Relaxed point defects in Mn5Co6Ge (Immm)

Each is one defect in a periodic cell, named by the atoms that it adds and removes. Nearby atoms may have rearranged, and its site needn't be the most stable one. Unless it was free, the lattice is the bulk crystal's, which may come from another functional.

One interstitial H atom (Co12Ge2HMn10, net moment 43 μB), relaxed in r2SCAN with the lattice free:
25
Lattice="4.0298 5.7171 0.0013 4.0261 -5.7145 0.0011 2.0112 -2.8574 -6.0652" pbc="T T T"
Co 8.044 -4.368 -6.056
Co 8.044 -1.35 -6.056
Mn 4.033 -2.86 -4.05
Co 6.046 -1.431 -4.051
Mn 4.033 -5.705 -4.031
Co 6.046 -4.294 -4.046
Mn 8.057 -2.858 -4.025
Co 2.015 -1.427 -4.046
Mn 4.027 -0.015 -4.031
Co 6.043 1.429 -4.05
Mn 6.038 -0.002 -2.084
Co 4.031 -4.281 -2.034
Mn 6.043 -2.87 -2.046
Mn 2.016 -2.85 -2.046
Co 4.032 -1.439 -2.032
Co 8.059 -1.43 -2.032
Mn 2.02 -0.003 -2.029
Co 4.033 1.428 -2.033
H 6.341 -0.002 -0.302
Ge 4.028 -2.864 -0.005
Co 2.02 -1.431 -0.006
Mn 0.057 0 -0.003
Mn 4.011 -0.006 -0.008
Co 2.024 1.425 -0.006
Ge 4.029 2.86 -0.008

One Co vacancy (Co47Ge8Mn40, net moment 171 μB), relaxed in r2SCAN:
95
Lattice="-8.026 5.69 0 16.052 0 0 0 0 -12.0614" pbc="T T T"
Mn 2.009 0.001 -10.056
Mn 14.043 0.001 -10.056
Co 8.026 1.421 -10.053
Mn 6.019 2.847 -10.052
Mn 10.033 2.847 -10.052
Co 8.026 4.269 -10.052
Mn -2.004 5.689 -10.053
Mn 2.004 5.689 -10.053
Co 0 1.42 -10.035
Co 4.016 1.423 -10.046
Co 12.036 1.423 -10.046
Mn -2.002 2.842 -10.042
Mn 2.002 2.842 -10.042
Co -4.01 4.268 -10.046
Co 0 4.266 -10.043
Co 4.01 4.268 -10.046
Mn 8.026 5.688 -8.053
Mn 8.026 0.009 -8.048
Co 2.039 1.399 -8.041
Co 6.023 1.43 -8.05
Co 10.029 1.43 -8.05
Co 14.013 1.399 -8.041
Mn -4.012 2.848 -8.041
Mn 0 2.843 -8.009
Mn 4.012 2.848 -8.041
Mn 8.026 2.849 -8.049
Co -6.014 4.28 -8.038
Co -1.999 4.264 -8.043
Co 1.999 4.264 -8.043
Co 6.014 4.28 -8.038
Mn -3.99 5.685 -8.044
Mn 3.99 5.685 -8.044
Ge 6.025 0.014 -6.031
Ge 10.027 0.014 -6.031
Co 4.017 1.43 -6.031
Co 8.026 1.445 -6.031
Co 12.035 1.43 -6.031
Mn -1.979 2.843 -6.031
Mn 1.979 2.843 -6.031
Mn 6.019 2.846 -6.031
Mn 10.033 2.846 -6.031
Co -3.998 4.256 -6.031
Co 0 4.307 -6.031
Co 3.998 4.256 -6.031
Co 8.026 4.258 -6.031
Ge -5.983 5.676 -6.031
Ge 5.983 5.676 -6.031
Mn 0 2.843 -4.053
Mn 8.026 0.009 -4.013
Co 2.039 1.399 -4.02
Co 6.023 1.43 -4.012
Co 10.029 1.43 -4.012
Co 14.013 1.399 -4.02
Mn -4.012 2.848 -4.021
Mn 4.012 2.848 -4.021
Mn 8.026 2.849 -4.013
Co -6.014 4.28 -4.023
Co -1.999 4.264 -4.019
Co 1.999 4.264 -4.019
Co 6.014 4.28 -4.023
Mn -3.99 5.685 -4.017
Mn 3.99 5.685 -4.017
Mn 8.026 5.688 -4.008
Mn 2.009 0.001 -2.005
Mn 14.043 0.001 -2.005
Co 0 1.42 -2.027
Co 4.016 1.423 -2.016
Co 8.026 1.421 -2.008
Co 12.036 1.423 -2.016
Mn -2.002 2.842 -2.019
Mn 2.002 2.842 -2.019
Mn 6.019 2.847 -2.01
Mn 10.033 2.847 -2.01
Co -4.01 4.268 -2.015
Co 0 4.266 -2.019
Co 4.01 4.268 -2.015
Co 8.026 4.269 -2.01
Mn -2.004 5.689 -2.009
Mn 2.004 5.689 -2.009
Mn 0 0.003 0
Mn 4.016 0.001 0
Mn 12.036 0.001 0
Co 2.007 1.419 0
Co 6.021 1.415 0
Co 10.031 1.415 0
Co 14.045 1.419 0
Ge -4.011 2.848 0
Ge 0 2.843 0
Ge 4.011 2.848 0
Ge 8.026 2.85 0
Co -6.017 4.276 0
Co -2.005 4.273 0
Co 2.005 4.273 0
Co 6.017 4.276 0
Mn 0 5.684 0

One Mn vacancy (Co48Ge8Mn39, net moment 171.3 μB), relaxed in r2SCAN:
95
Lattice="-8.026 5.69 0 16.052 0 0 0 0 -12.0614" pbc="T T T"
Mn 10.033 0.005 -10.051
Co 0.001 1.401 -10.076
Co 4.01 1.434 -10.057
Co 8.03 1.43 -10.053
Co 12.046 1.422 -10.051
Co 3.981 4.243 -10.059
Co 8.054 4.296 -10.084
Mn 6.02 5.68 -10.076
Mn 2.021 0.004 -10.035
Mn 6.018 0.003 -10.044
Mn -2.005 2.848 -10.044
Mn 1.984 2.835 -10.048
Mn 10.045 2.845 -10.046
Mn 6.035 2.853 -10.046
Co -4.011 4.271 -10.044
Co -0.003 4.277 -10.041
Co -2.004 1.42 -8.051
Co 6.025 4.268 -8.057
Mn 4.018 5.687 -8.053
Mn 0 0 -8.049
Mn 4.017 0.002 -8.04
Mn 8.028 0.003 -8.039
Co 2.007 1.425 -8.045
Co 6.024 1.427 -8.043
Co 10.036 1.424 -8.046
Mn -4.008 2.844 -8.039
Mn -0.001 2.843 -8.043
Mn 4.015 2.847 -8.039
Mn 8.033 2.851 -8.043
Co -6.014 4.266 -8.045
Co -2.003 4.266 -8.039
Co 2.005 4.268 -8.047
Ge 2.011 0.002 -6.031
Ge 6.023 0.006 -6.031
Ge 10.037 0.003 -6.031
Co 0.003 1.429 -6.031
Co 4.015 1.432 -6.031
Co 8.031 1.434 -6.031
Co 12.043 1.426 -6.031
Mn -2.004 2.839 -6.031
Mn 2.008 2.848 -6.031
Mn 10.039 2.846 -6.031
Mn 6.023 2.85 -6.031
Co -4.007 4.26 -6.031
Co 0.001 4.26 -6.031
Co 4.015 4.265 -6.031
Co 8.031 4.264 -6.031
Ge 6.023 5.689 -6.031
Mn 0 0 -4.013
Mn 4.017 0.002 -4.022
Mn 8.028 0.003 -4.023
Co -2.004 1.42 -4.012
Co 2.007 1.425 -4.017
Co 6.024 1.427 -4.019
Co 10.036 1.424 -4.016
Mn -4.008 2.844 -4.023
Mn -0.001 2.843 -4.019
Mn 4.015 2.847 -4.023
Mn 8.033 2.851 -4.019
Co -6.014 4.266 -4.017
Co -2.003 4.266 -4.023
Co 2.005 4.268 -4.015
Co 6.025 4.268 -4.005
Mn 4.018 5.687 -4.009
Mn 2.021 0.004 -2.027
Mn 6.018 0.003 -2.018
Mn 10.033 0.005 -2.011
Co 0.001 1.401 -1.986
Co 4.01 1.434 -2.005
Co 8.03 1.43 -2.009
Co 12.046 1.422 -2.011
Mn -2.005 2.848 -2.018
Mn 1.984 2.835 -2.015
Mn 10.045 2.845 -2.016
Mn 6.035 2.853 -2.016
Co 3.981 4.243 -2.003
Co -4.011 4.271 -2.018
Co -0.003 4.277 -2.021
Co 8.054 4.296 -1.978
Mn 6.02 5.68 -1.986
Mn 8.019 0.006 0
Mn 12.05 0.018 0
Co -1.953 1.421 0
Co 1.939 1.375 0
Co 6.001 1.411 0
Co 10.03 1.422 0
Ge 3.956 2.813 0
Ge 8.024 2.841 0
Ge -4.009 2.854 0
Ge -0.001 2.889 0
Co -6.054 4.3 0
Co -2.013 4.284 0
Co 2.005 4.277 0
Co 7.966 5.642 0
Mn -4.027 5.685 0
